Relaxed crystal structures

Co3Pd5O8 (R-3m), relaxed in r2SCAN:
{"group": "R-3m", "cell": {"a": 5.771, "c": 17.942}, "sites": [["Pd", "3a", 0, 0, 0], ["Pd", "9e", 0.5, 0, 0], ["Pd", "3b", 0, 0, 0.5], ["Co", "9d", 0.5, 0, 0.5], ["O", "6c", 0, 0, 0.1128], ["O", "18h", 0.5084, 0.4916, 0.1115]]}

CoPd2O2 (P-3m1), relaxed in r2SCAN:
{"group": "P-3m1", "cell": {"a": 2.806, "c": 8.355}, "sites": [["Co", "1a", 0, 0, 0], ["O", "2d", "1/3", "2/3", 0.1161], ["Pd", "2d", "1/3", "2/3", 0.3668]]}
